Relaxed structures from a DFT study of Sc(cyclo[CCHCHCHCH]) adsorbed on Al/Sc-terminated Al3Sc(111) precovered with 13.8 Al per nm²

They can include metastable forms and reference structures, such as a clean host or a free molecule. Learned potentials proposed many of the starting structures, and made any amorphous part.

A slab (Al64C5H4Sc17), relaxed in rev-vdW-DF2 with the first 32 atoms held:
90
Lattice="11.5808 0 0 -5.7904 10.0292 0 0 0 27.5" pbc="T T F"
Sc 0 0 6
Al 2.895 0 6
Sc 5.79 0 6
Al 8.686 0 6
Al -1.448 2.507 6
Al 1.448 2.507 6
Al 4.343 2.507 6
Al 7.238 2.507 6
Sc -2.895 5.015 6
Al 0 5.015 6
Sc 2.895 5.015 6
Al 5.79 5.015 6
Al -4.343 7.522 6
Al -1.448 7.522 6
Al 1.448 7.522 6
Al 4.343 7.522 6
Al 1.448 0.836 8.364
Al 4.343 0.836 8.364
Al 7.238 0.836 8.364
Al 10.133 0.836 8.364
Sc 0 3.343 8.364
Al 2.895 3.343 8.364
Sc 5.79 3.343 8.364
Al 8.686 3.343 8.364
Al -1.448 5.85 8.364
Al 1.448 5.85 8.364
Al 4.343 5.85 8.364
Al 7.238 5.85 8.364
Sc -2.895 8.358 8.364
Al 0 8.358 8.364
Sc 2.895 8.358 8.364
Al 5.79 8.358 8.364
Al -0.003 1.687 10.744
Sc 2.891 1.676 10.736
Al 5.787 1.686 10.749
Sc 8.679 1.675 10.745
Al -1.449 4.182 10.729
Al 1.432 4.178 10.731
Al 4.345 4.179 10.724
Al 7.219 4.173 10.738
Al -2.898 6.71 10.746
Al 2.89 6.711 10.743
Sc 5.784 6.689 10.736
Al -4.342 9.194 10.741
Al 1.448 9.197 10.75
Al 4.327 9.189 10.749
Sc -0.006 6.695 10.771
Al -1.464 9.189 10.759
Sc 2.889 5.017 13.031
Sc 8.667 5.016 13.041
Sc -0.009 0.015 13.073
Sc 5.778 0.011 13.085
Al 2.885 0.008 13.174
Al 8.683 0.007 13.183
Al -1.442 2.522 13.178
Al 1.423 2.527 13.176
Al 4.333 2.514 13.172
Al 7.233 2.515 13.194
Al -0.009 4.98 13.177
Al 5.783 5.011 13.164
Al -1.466 7.527 13.236
Al 1.442 7.524 13.23
Al 4.33 7.532 13.187
Al 7.226 7.526 13.172
Al 4.288 0.885 15.54
Al 7.286 0.879 15.542
Al 1.403 0.967 15.542
Al 2.829 3.32 15.5
Al 8.722 3.317 15.525
Al -1.496 5.772 15.483
Al 1.489 5.757 15.477
Al 7.185 5.845 15.518
Al 4.375 5.861 15.503
Al 5.761 8.319 15.525
Al 10.169 0.942 15.564
Al -0.024 8.416 15.605
Al 5.824 3.318 15.693
Al 2.935 8.348 15.718
Al -2.918 8.373 15.694
Al 0.018 3.32 16.573
Sc 0.008 6.445 17.775
C 0.013 4.108 18.401
H -2.168 4.496 18.767
H 2.191 4.508 18.777
C -1.13 4.71 19.024
C 1.151 4.716 19.03
C -0.707 5.668 19.982
C 0.718 5.672 19.985
H -1.35 6.274 20.62
H 1.355 6.281 20.626

A slab (Al64C5H4Sc17), relaxed in rev-vdW-DF2 with the first 32 atoms held:
90
Lattice="11.5808 0 0 -5.7904 10.0292 0 0 0 27.5" pbc="T T F"
Sc 0 0 6
Al 2.895 0 6
Sc 5.79 0 6
Al 8.686 0 6
Al -1.448 2.507 6
Al 1.448 2.507 6
Al 4.343 2.507 6
Al 7.238 2.507 6
Sc -2.895 5.015 6
Al 0 5.015 6
Sc 2.895 5.015 6
Al 5.79 5.015 6
Al -4.343 7.522 6
Al -1.448 7.522 6
Al 1.448 7.522 6
Al 4.343 7.522 6
Al 1.448 0.836 8.364
Al 4.343 0.836 8.364
Al 7.238 0.836 8.364
Al 10.133 0.836 8.364
Sc 0 3.343 8.364
Al 2.895 3.343 8.364
Sc 5.79 3.343 8.364
Al 8.686 3.343 8.364
Al -1.448 5.85 8.364
Al 1.448 5.85 8.364
Al 4.343 5.85 8.364
Al 7.238 5.85 8.364
Sc -2.895 8.358 8.364
Al 0 8.358 8.364
Sc 2.895 8.358 8.364
Al 5.79 8.358 8.364
Al -0.003 1.69 10.748
Al 5.783 1.692 10.737
Sc 8.683 1.675 10.743
Al -1.443 4.18 10.732
Al 1.432 4.173 10.738
Al 4.339 4.179 10.732
Al 7.218 4.171 10.748
Al -2.896 6.704 10.744
Al 2.894 6.702 10.735
Al -4.344 9.195 10.742
Al -1.468 9.188 10.738
Al 1.45 9.193 10.723
Al 4.337 9.194 10.736
Sc 2.88 1.671 10.762
Sc -0.004 6.691 10.76
Sc 5.787 6.694 10.751
Sc 5.777 0 13.023
Sc 2.886 5.025 13.04
Sc 8.675 5.022 13.043
Sc -0.007 0.016 13.062
Al 1.435 2.522 13.25
Al 4.343 2.519 13.172
Al 7.211 2.51 13.164
Al 10.115 2.513 13.197
Al 0.005 4.995 13.189
Al 5.778 5.021 13.175
Al -4.343 7.529 13.2
Al -1.446 7.524 13.198
Al 1.469 7.537 13.199
Al 4.316 7.545 13.204
Al -2.891 10.02 13.21
Al 2.872 10.008 13.158
Al 4.362 0.844 15.522
Al 7.235 0.794 15.499
Al 9.975 0.808 15.458
Al 2.905 3.335 15.542
Al 8.608 3.3 15.503
Al -1.369 5.826 15.529
Al 7.212 5.838 15.541
Al 1.489 5.896 15.544
Al 4.281 5.962 15.54
Al 5.778 8.316 15.516
Al 1.561 0.809 15.591
Al 0.121 8.342 15.55
Al 0.029 3.209 15.746
Al 5.797 3.335 15.673
Al -2.751 8.279 15.692
Al 2.904 8.328 16.577
Sc 11.347 0.008 17.758
C 3.574 8.793 18.393
H 8.528 0.822 18.713
H 5.076 7.176 18.801
C 9.26 0.063 18.991
C 4.694 8.171 19.036
C 10.291 0.236 19.951
C 5.267 9.065 19.979
H 10.456 1.116 20.573
H 6.121 8.864 20.626

A slab (Al64C5H4Sc17), relaxed in rev-vdW-DF2 with the first 32 atoms held:
90
Lattice="11.5808 0 0 -5.7904 10.0292 0 0 0 27.5" pbc="T T F"
Sc 0 0 6
Al 2.895 0 6
Sc 5.79 0 6
Al 8.686 0 6
Al -1.448 2.507 6
Al 1.448 2.507 6
Al 4.343 2.507 6
Al 7.238 2.507 6
Sc -2.895 5.015 6
Al 0 5.015 6
Sc 2.895 5.015 6
Al 5.79 5.015 6
Al -4.343 7.522 6
Al -1.448 7.522 6
Al 1.448 7.522 6
Al 4.343 7.522 6
Al 1.448 0.836 8.364
Al 4.343 0.836 8.364
Al 7.238 0.836 8.364
Al 10.133 0.836 8.364
Sc 0 3.343 8.364
Al 2.895 3.343 8.364
Sc 5.79 3.343 8.364
Al 8.686 3.343 8.364
Al -1.448 5.85 8.364
Al 1.448 5.85 8.364
Al 4.343 5.85 8.364
Al 7.238 5.85 8.364
Sc -2.895 8.358 8.364
Al 0 8.358 8.364
Sc 2.895 8.358 8.364
Al 5.79 8.358 8.364
Al -0.001 1.694 10.74
Al 5.784 1.691 10.739
Sc 8.682 1.668 10.748
Al -1.449 4.18 10.734
Al 1.436 4.178 10.745
Al 4.339 4.185 10.74
Al 7.216 4.174 10.746
Al -2.898 6.698 10.75
Sc -0.006 6.686 10.721
Al -4.342 9.193 10.728
Al -1.465 9.186 10.739
Al 1.447 9.188 10.732
Al 4.331 9.188 10.73
Sc 2.891 1.679 10.759
Al 2.894 6.696 10.759
Sc 5.792 6.693 10.763
Sc 5.781 0.009 13.041
Sc 11.571 0.004 13.03
Al -0.019 5.008 13.143
Sc 2.872 4.993 13.118
Sc 8.667 5.005 13.063
Al 1.423 7.512 13.142
Al -1.439 2.504 13.19
Al 1.424 2.503 13.213
Al 4.301 2.499 13.183
Al 7.272 2.482 13.154
Al 5.775 5.024 13.175
Al -1.451 7.512 13.167
Al 4.333 7.527 13.207
Al 7.224 7.518 13.226
Al -2.918 9.986 13.174
Al 2.899 10 13.179
Al 5.889 3.156 15.375
Al 4.268 0.728 15.481
Al 1.447 0.845 15.516
Al 7.319 0.794 15.526
Al 10.115 0.832 15.529
Al -1.425 5.86 15.499
Al 1.361 5.873 15.467
Al 4.312 5.96 15.475
Al -0.017 8.312 15.507
Al 8.714 3.282 15.579
Al 7.29 5.838 15.638
Al 5.796 8.36 15.581
Al -0.016 3.293 15.658
Al -2.863 8.283 15.687
Al 2.914 8.392 15.674
Al 2.842 3.288 15.811
C 3.369 3.623 17.728
Sc 5.5 4.748 17.703
H 4.631 1.835 18.24
H 2.571 5.677 18.172
C 4.274 2.83 18.51
C 3.203 4.84 18.47
C 4.006 4.806 19.639
C 4.677 3.55 19.665
H 5.344 3.193 20.449
H 4.075 5.587 20.396
